Relaxed structures from a DFT study of H2O adsorbed on Ru(10-15) precovered with 1.8 acac per nm²

They can include metastable forms and reference structures, such as a clean host or a free molecule. Learned potentials proposed many of the starting structures, and made any amorphous part.

A slab (C15H23O7Ru100), relaxed in rev-vdW-DF2 with the first 50 atoms held:
145
Lattice="14.2115 0 0 -6.4626 11.9131 0 0 0 25" pbc="T T F"
Ru 7.378 0.919 6
Ru 6.086 3.301 6
Ru 4.793 5.684 6
Ru 3.501 8.067 6
Ru 2.208 10.449 6
Ru 0.273 0.148 6.134
Ru -1.02 2.53 6.134
Ru -2.312 4.913 6.134
Ru -3.605 7.296 6.134
Ru -4.897 9.678 6.134
Ru 4.793 1.058 6.803
Ru 3.501 3.441 6.803
Ru 2.208 5.824 6.803
Ru 0.916 8.206 6.803
Ru -0.377 10.589 6.803
Ru 11.899 0.287 6.937
Ru 10.607 2.67 6.937
Ru 9.314 5.053 6.937
Ru 8.022 7.435 6.937
Ru 6.729 9.818 6.937
Ru 2.208 1.198 7.607
Ru 0.916 3.581 7.607
Ru -0.377 5.963 7.607
Ru -1.669 8.346 7.607
Ru -2.962 10.729 7.607
Ru 9.314 0.427 7.741
Ru 8.022 2.81 7.741
Ru 6.729 5.192 7.741
Ru 5.437 7.575 7.741
Ru 4.144 9.957 7.741
Ru -0.377 1.338 8.411
Ru -1.669 3.72 8.411
Ru -2.962 6.103 8.411
Ru -4.254 8.485 8.411
Ru -5.547 10.868 8.411
Ru 6.729 0.567 8.544
Ru 5.437 2.949 8.544
Ru 4.144 5.332 8.544
Ru 2.852 7.714 8.544
Ru 1.559 10.097 8.544
Ru 11.25 1.477 9.214
Ru 9.957 3.86 9.214
Ru 8.665 6.242 9.214
Ru 7.372 8.625 9.214
Ru 6.08 11.008 9.214
Ru 4.144 0.706 9.348
Ru 2.852 3.089 9.348
Ru 1.559 5.471 9.348
Ru 0.267 7.854 9.348
Ru -1.026 10.237 9.348
Ru 8.668 1.624 10.009
Ru 7.39 4.008 10.026
Ru 6.081 6.388 10.02
Ru 4.792 8.772 10.018
Ru 3.501 11.152 10.019
Ru 1.575 0.852 10.124
Ru 0.285 3.232 10.13
Ru -1.009 5.614 10.124
Ru -2.304 8 10.122
Ru -3.605 10.377 10.108
Ru 6.071 1.766 10.776
Ru 4.784 4.14 10.779
Ru 3.495 6.524 10.793
Ru 2.198 8.905 10.8
Ru 0.908 11.289 10.784
Ru 13.186 0.979 10.945
Ru 11.884 3.366 10.947
Ru 9.297 8.138 10.949
Ru 10.584 5.744 10.961
Ru 8.011 10.503 10.953
Ru 3.483 1.894 11.637
Ru -1.703 11.398 11.613
Ru 10.566 1.11 11.727
Ru 9.294 3.511 11.738
Ru 2.204 4.272 11.664
Ru 7.986 5.884 11.723
Ru 0.895 6.662 11.656
Ru 6.709 8.267 11.709
Ru -0.385 9.055 11.651
Ru 5.413 10.649 11.717
Ru 0.911 1.983 12.321
Ru -1.735 6.827 12.317
Ru -2.988 9.171 12.323
Ru -4.281 11.553 12.315
Ru -0.432 4.424 12.363
Ru 7.946 1.238 12.469
Ru 6.696 3.642 12.46
Ru 5.366 5.984 12.487
Ru 4.074 8.394 12.479
Ru 2.771 10.77 12.48
Ru 12.603 2.159 13.144
Ru 9.995 6.995 13.112
Ru 8.725 9.363 13.144
Ru 7.429 11.718 13.12
Ru 11.339 4.591 13.154
Ru 2.908 6.214 13.228
Ru 5.45 1.412 13.275
Ru 4.169 3.818 13.334
Ru 1.615 8.564 13.285
Ru 0.331 11.018 13.299
O -1.059 4.582 14.44
H 1.3 3.414 14.832
O 8.926 7.851 14.763
O 7.575 10.322 14.781
C -0.862 3.291 14.881
O 10.399 3.949 14.887
H 7.584 5.457 14.94
H 9.135 1.606 15.037
H -2.756 9.537 15.018
H 3.285 0.948 15.146
H -0.096 7.574 15.087
H 4.984 10.788 15.059
C 4.37 0.802 15.165
O 4.346 3.195 15.197
O 0.545 8.299 15.237
O -0.492 10.882 15.231
C 5.127 2.066 15.258
C 12.246 2.474 15.332
C 10.866 2.815 15.304
H 0.014 9.133 15.366
C -1.699 11.37 15.376
C 0.496 3.075 15.504
C 7.93 7.46 15.509
C 6.728 9.67 15.532
H 0.658 2.015 15.746
C 9.847 1.861 15.845
C -2.735 10.358 15.763
H -3.744 10.781 15.842
H 12.513 1.575 15.89
H 6.956 3.025 15.853
C 7.89 6.011 15.853
C 6.906 8.333 15.91
C 5.516 10.431 15.961
H 8.893 5.639 16.11
H 10.291 0.937 16.233
H 6.905 1.265 16.183
C 6.316 2.191 16.175
H 0.565 3.668 16.434
H 6.13 7.903 16.541
H 5.821 11.319 16.538
H 9.27 2.36 16.639
H 4.834 9.821 16.566
H 7.172 5.792 16.653
H -2.45 9.908 16.73
H 5.96 2.399 17.201

A slab (C15H23O7Ru100), relaxed in rev-vdW-DF2 with the first 50 atoms held:
145
Lattice="14.2115 0 0 -6.4626 11.9131 0 0 0 25" pbc="T T F"
Ru 7.378 0.919 6
Ru 6.086 3.301 6
Ru 4.793 5.684 6
Ru 3.501 8.067 6
Ru 2.208 10.449 6
Ru 0.273 0.148 6.134
Ru -1.02 2.53 6.134
Ru -2.312 4.913 6.134
Ru -3.605 7.296 6.134
Ru -4.897 9.678 6.134
Ru 4.793 1.058 6.803
Ru 3.501 3.441 6.803
Ru 2.208 5.824 6.803
Ru 0.916 8.206 6.803
Ru -0.377 10.589 6.803
Ru 11.899 0.287 6.937
Ru 10.607 2.67 6.937
Ru 9.314 5.053 6.937
Ru 8.022 7.435 6.937
Ru 6.729 9.818 6.937
Ru 2.208 1.198 7.607
Ru 0.916 3.581 7.607
Ru -0.377 5.963 7.607
Ru -1.669 8.346 7.607
Ru -2.962 10.729 7.607
Ru 9.314 0.427 7.741
Ru 8.022 2.81 7.741
Ru 6.729 5.192 7.741
Ru 5.437 7.575 7.741
Ru 4.144 9.957 7.741
Ru -0.377 1.338 8.411
Ru -1.669 3.72 8.411
Ru -2.962 6.103 8.411
Ru -4.254 8.485 8.411
Ru -5.547 10.868 8.411
Ru 6.729 0.567 8.544
Ru 5.437 2.949 8.544
Ru 4.144 5.332 8.544
Ru 2.852 7.714 8.544
Ru 1.559 10.097 8.544
Ru 11.25 1.477 9.214
Ru 9.957 3.86 9.214
Ru 8.665 6.242 9.214
Ru 7.372 8.625 9.214
Ru 6.08 11.008 9.214
Ru 4.144 0.706 9.348
Ru 2.852 3.089 9.348
Ru 1.559 5.471 9.348
Ru 0.267 7.854 9.348
Ru -1.026 10.237 9.348
Ru 8.673 1.619 10.015
Ru 7.381 4.001 10.017
Ru 6.085 6.378 10.024
Ru 4.801 8.772 10.019
Ru 3.499 11.148 10.02
Ru 1.568 0.854 10.146
Ru 0.281 3.228 10.14
Ru -1.011 5.614 10.122
Ru -2.311 7.995 10.109
Ru -3.601 10.388 10.126
Ru 6.08 1.756 10.794
Ru 4.786 4.138 10.792
Ru 3.497 6.523 10.763
Ru 2.198 8.898 10.783
Ru 0.904 11.287 10.787
Ru 13.175 0.984 10.929
Ru 11.879 3.369 10.949
Ru 8.014 10.495 10.938
Ru 10.588 5.75 10.953
Ru 9.307 8.114 10.953
Ru 0.896 6.659 11.635
Ru -0.416 9.041 11.616
Ru 10.578 1.11 11.73
Ru 3.475 1.896 11.663
Ru 9.301 3.49 11.717
Ru 2.206 4.282 11.652
Ru 7.999 5.872 11.713
Ru 6.704 8.255 11.723
Ru 5.414 10.636 11.73
Ru -1.674 11.41 11.667
Ru -0.438 4.447 12.321
Ru -1.698 6.793 12.313
Ru -2.982 9.176 12.32
Ru -4.29 11.511 12.335
Ru 0.863 2.004 12.404
Ru 7.958 1.222 12.482
Ru 6.658 3.63 12.478
Ru 5.348 5.997 12.484
Ru 4.119 8.391 12.454
Ru 2.779 10.755 12.473
Ru 11.292 4.612 13.119
Ru 10.029 6.97 13.149
Ru 8.734 9.329 13.111
Ru 7.348 11.662 13.105
Ru 5.49 1.439 13.228
Ru 12.543 2.21 13.153
Ru 4.222 3.79 13.287
Ru 2.869 6.211 13.289
Ru 1.585 8.55 13.286
Ru 0.325 10.989 13.336
O 1.02 2.27 14.555
O 10.216 5.477 14.783
O 8.898 7.964 14.759
H 0.557 4.85 14.918
H 4.627 11.128 14.913
C -0.103 2.788 15.029
H 2.352 3.018 14.981
H 6.183 8.188 15.007
H -2.327 9.475 14.99
C 12.681 0.646 15.133
H 9.12 3.069 15.057
O 7.221 11.677 15.085
O 3.222 3.517 15.203
O 2.569 6.606 15.213
H 0.095 7.025 15.222
C 0.615 7.986 15.239
C 12.917 2.056 15.309
C 2.073 7.894 15.276
O 0.113 10.364 15.283
H 10.534 0.824 15.434
C -0.242 9.109 15.37
C 11.34 0.086 15.536
H 2.955 4.405 15.521
C 9.216 5.131 15.549
C 8.044 7.356 15.536
C 0.009 4.181 15.601
H -1.987 7.822 15.61
C -1.694 8.879 15.674
H 3.939 8.858 15.74
H 12.134 2.614 15.829
H -0.973 4.621 15.822
C 8.21 6.023 15.943
C 6.831 8.138 15.908
C 9.179 3.697 15.967
C 2.905 8.836 16.109
H 2.49 9.852 16.087
H 7.097 9.177 16.156
H 10.112 3.43 16.49
H 0.587 4.123 16.542
H 8.323 3.473 16.615
H 7.435 5.62 16.593
H 4.936 11.663 16.588
H 6.265 7.672 16.723
H -1.895 9.251 16.694
H 2.917 8.478 17.156

A slab (C15H23O7Ru100), relaxed in rev-vdW-DF2 with the first 50 atoms held:
145
Lattice="14.2115 0 0 -6.4626 11.9131 0 0 0 25" pbc="T T F"
Ru 7.378 0.919 6
Ru 6.086 3.301 6
Ru 4.793 5.684 6
Ru 3.501 8.067 6
Ru 2.208 10.449 6
Ru 0.273 0.148 6.134
Ru -1.02 2.53 6.134
Ru -2.312 4.913 6.134
Ru -3.605 7.296 6.134
Ru -4.897 9.678 6.134
Ru 4.793 1.058 6.803
Ru 3.501 3.441 6.803
Ru 2.208 5.824 6.803
Ru 0.916 8.206 6.803
Ru -0.377 10.589 6.803
Ru 11.899 0.287 6.937
Ru 10.607 2.67 6.937
Ru 9.314 5.053 6.937
Ru 8.022 7.435 6.937
Ru 6.729 9.818 6.937
Ru 2.208 1.198 7.607
Ru 0.916 3.581 7.607
Ru -0.377 5.963 7.607
Ru -1.669 8.346 7.607
Ru -2.962 10.729 7.607
Ru 9.314 0.427 7.741
Ru 8.022 2.81 7.741
Ru 6.729 5.192 7.741
Ru 5.437 7.575 7.741
Ru 4.144 9.957 7.741
Ru -0.377 1.338 8.411
Ru -1.669 3.72 8.411
Ru -2.962 6.103 8.411
Ru -4.254 8.485 8.411
Ru -5.547 10.868 8.411
Ru 6.729 0.567 8.544
Ru 5.437 2.949 8.544
Ru 4.144 5.332 8.544
Ru 2.852 7.714 8.544
Ru 1.559 10.097 8.544
Ru 11.25 1.477 9.214
Ru 9.957 3.86 9.214
Ru 8.665 6.242 9.214
Ru 7.372 8.625 9.214
Ru 6.08 11.008 9.214
Ru 4.144 0.706 9.348
Ru 2.852 3.089 9.348
Ru 1.559 5.471 9.348
Ru 0.267 7.854 9.348
Ru -1.026 10.237 9.348
Ru 8.673 1.623 10.018
Ru 7.387 4.007 10.025
Ru 6.082 6.387 10.021
Ru 4.798 8.775 10.02
Ru 3.498 11.146 10.008
Ru 1.572 0.858 10.127
Ru 0.282 3.239 10.132
Ru -1.012 5.617 10.123
Ru -2.303 8.001 10.113
Ru -3.606 10.376 10.115
Ru 6.068 1.762 10.774
Ru 4.782 4.139 10.782
Ru 3.495 6.522 10.792
Ru 2.202 8.906 10.801
Ru 0.91 11.285 10.784
Ru 13.177 0.977 10.949
Ru 11.89 3.366 10.946
Ru 9.303 8.124 10.947
Ru 10.586 5.753 10.951
Ru 8.004 10.505 10.957
Ru 3.487 1.897 11.628
Ru -1.698 11.394 11.605
Ru 10.569 1.104 11.725
Ru 9.29 3.497 11.727
Ru 2.206 4.265 11.666
Ru 7.99 5.875 11.724
Ru 0.889 6.657 11.664
Ru 6.716 8.261 11.71
Ru -0.385 9.052 11.66
Ru 5.425 10.645 11.733
Ru -0.43 4.452 12.326
Ru -1.695 6.796 12.32
Ru -2.981 9.157 12.321
Ru -4.271 11.504 12.308
Ru 0.885 1.99 12.362
Ru 7.943 1.237 12.469
Ru 6.699 3.638 12.461
Ru 5.367 5.982 12.488
Ru 4.077 8.392 12.475
Ru 2.776 10.771 12.48
Ru 12.556 2.235 13.149
Ru 11.296 4.606 13.115
Ru 8.723 9.328 13.106
Ru 2.908 6.213 13.229
Ru 10.03 6.972 13.15
Ru 7.449 11.753 13.15
Ru 5.436 1.413 13.266
Ru 4.173 3.823 13.336
Ru 1.622 8.571 13.285
Ru 0.332 11.02 13.299
O 0.67 1.342 14.435
O 10.322 5.559 14.808
O 8.878 7.973 14.757
C -0.315 2.199 14.882
H 0.976 3.932 14.876
H -0.255 7.647 14.871
O 6.405 11.272 14.876
H 6.132 7.968 15.021
H -2.768 9.572 15.004
H 3.726 11.522 15.088
C 4.38 0.83 15.183
H 3.296 0.993 15.183
C 5.158 2.08 15.249
O 4.39 3.219 15.199
O 0.44 8.269 15.177
O -0.493 10.899 15.229
C 12.17 0.35 15.327
C 12.611 1.702 15.329
H -0.024 9.139 15.333
C -1.698 11.394 15.376
H 9.568 3.129 15.548
C 0.243 3.44 15.536
C 8.075 7.353 15.575
C 9.439 5.246 15.713
H 6.978 3.068 15.768
H -0.554 4.155 15.78
C -2.742 10.388 15.755
H -3.746 10.823 15.835
H 12.006 2.403 15.905
C 6.799 8.045 15.906
C 4.375 11.894 15.906
H 7.005 1.302 16.067
C 6.387 2.209 16.113
C 8.375 6.078 16.083
H 6.964 9.122 16.064
C 9.62 3.899 16.339
H 10.339 0.825 16.399
H 0.769 3.154 16.465
H 4.5 11.061 16.614
H -2.462 9.929 16.719
H 10.624 3.843 16.79
H 7.678 5.675 16.817
H 6.291 7.594 16.766
H 8.87 3.69 17.109
H 6.083 2.386 17.161

A slab (C15H23O7Ru100), relaxed in rev-vdW-DF2 with the first 50 atoms held:
145
Lattice="14.2115 0 0 -6.4626 11.9131 0 0 0 25" pbc="T T F"
Ru 7.378 0.919 6
Ru 6.086 3.301 6
Ru 4.793 5.684 6
Ru 3.501 8.067 6
Ru 2.208 10.449 6
Ru 0.273 0.148 6.134
Ru -1.02 2.53 6.134
Ru -2.312 4.913 6.134
Ru -3.605 7.296 6.134
Ru -4.897 9.678 6.134
Ru 4.793 1.058 6.803
Ru 3.501 3.441 6.803
Ru 2.208 5.824 6.803
Ru 0.916 8.206 6.803
Ru -0.377 10.589 6.803
Ru 11.899 0.287 6.937
Ru 10.607 2.67 6.937
Ru 9.314 5.053 6.937
Ru 8.022 7.435 6.937
Ru 6.729 9.818 6.937
Ru 2.208 1.198 7.607
Ru 0.916 3.581 7.607
Ru -0.377 5.963 7.607
Ru -1.669 8.346 7.607
Ru -2.962 10.729 7.607
Ru 9.314 0.427 7.741
Ru 8.022 2.81 7.741
Ru 6.729 5.192 7.741
Ru 5.437 7.575 7.741
Ru 4.144 9.957 7.741
Ru -0.377 1.338 8.411
Ru -1.669 3.72 8.411
Ru -2.962 6.103 8.411
Ru -4.254 8.485 8.411
Ru -5.547 10.868 8.411
Ru 6.729 0.567 8.544
Ru 5.437 2.949 8.544
Ru 4.144 5.332 8.544
Ru 2.852 7.714 8.544
Ru 1.559 10.097 8.544
Ru 11.25 1.477 9.214
Ru 9.957 3.86 9.214
Ru 8.665 6.242 9.214
Ru 7.372 8.625 9.214
Ru 6.08 11.008 9.214
Ru 4.144 0.706 9.348
Ru 2.852 3.089 9.348
Ru 1.559 5.471 9.348
Ru 0.267 7.854 9.348
Ru -1.026 10.237 9.348
Ru 8.675 1.627 10.021
Ru 7.378 4 10.004
Ru 6.085 6.386 10.023
Ru 4.803 8.773 10.024
Ru 3.496 11.151 10.024
Ru 1.576 0.852 10.116
Ru 0.274 3.231 10.117
Ru -1.016 5.623 10.128
Ru -2.305 8.005 10.129
Ru -3.598 10.386 10.124
Ru 6.082 1.764 10.793
Ru 4.784 4.136 10.787
Ru 3.483 6.52 10.79
Ru 2.206 8.91 10.762
Ru 0.915 11.295 10.79
Ru 13.182 0.976 10.945
Ru 10.593 5.743 10.949
Ru 9.304 8.132 10.945
Ru 11.882 3.36 10.955
Ru 8.004 10.52 10.953
Ru 2.186 4.253 11.606
Ru 0.901 6.645 11.628
Ru -0.385 9.037 11.644
Ru 10.588 1.111 11.716
Ru 3.489 1.909 11.679
Ru 9.303 3.497 11.737
Ru 7.982 5.866 11.726
Ru 6.7 8.254 11.732
Ru 5.407 10.645 11.725
Ru -1.684 11.416 11.66
Ru 0.897 2.018 12.32
Ru -0.395 4.358 12.309
Ru -3.009 9.216 12.324
Ru -4.275 11.564 12.327
Ru -1.702 6.76 12.364
Ru 7.972 1.243 12.477
Ru 6.655 3.632 12.483
Ru 5.368 6.008 12.472
Ru 4.115 8.409 12.454
Ru 2.791 10.76 12.474
Ru 12.6 2.18 13.103
Ru 9.969 7.001 13.149
Ru 8.71 9.37 13.113
Ru 7.444 11.739 13.148
Ru 5.501 1.438 13.232
Ru 11.327 4.607 13.151
Ru 1.565 8.544 13.242
Ru 4.221 3.809 13.344
Ru 2.831 6.216 13.296
Ru 0.292 10.968 13.272
O -1.916 6.114 14.436
O 12.791 0.85 14.766
O 7.769 10.345 14.812
H 1.592 2.595 14.914
O 10.281 4.128 14.879
C -2.901 6.971 14.881
H -1.615 8.707 14.864
H 10.084 0.898 15.093
H 7.614 4.337 15.086
O 1.863 8.275 15.203
O 3.641 4.177 15.281
C 2.378 4.558 15.336
C 9.582 5.122 15.322
C 1.905 5.894 15.318
H 0.815 6.002 15.328
C 10.026 6.473 15.33
C 2.649 7.14 15.274
H 0.345 3.78 15.435
C -2.345 8.217 15.528
H 4.502 8.18 15.533
O 0.654 10.75 15.484
C 12.023 0.249 15.626
C 1.385 3.455 15.575
H 1.188 9.921 15.615
H 7.082 7.943 15.656
H 1.223 11.497 15.747
H -3.142 8.935 15.768
C 6.931 10.061 15.767
C 8.245 4.758 15.894
H 9.419 7.175 15.902
C 10.754 0.951 15.978
H 4.574 6.438 15.965
C 3.954 7.345 15.995
H 10.931 2.023 16.15
C 5.882 10.903 16.158
H 7.723 5.613 16.343
C 7.143 8.734 16.425
H -1.819 7.937 16.459
H 1.513 3.101 16.613
H 8.374 3.962 16.644
H 10.258 0.498 16.846
H 8.158 8.703 16.855
H 5.22 10.521 16.935
H 3.749 7.603 17.052
H 6.412 8.537 17.217
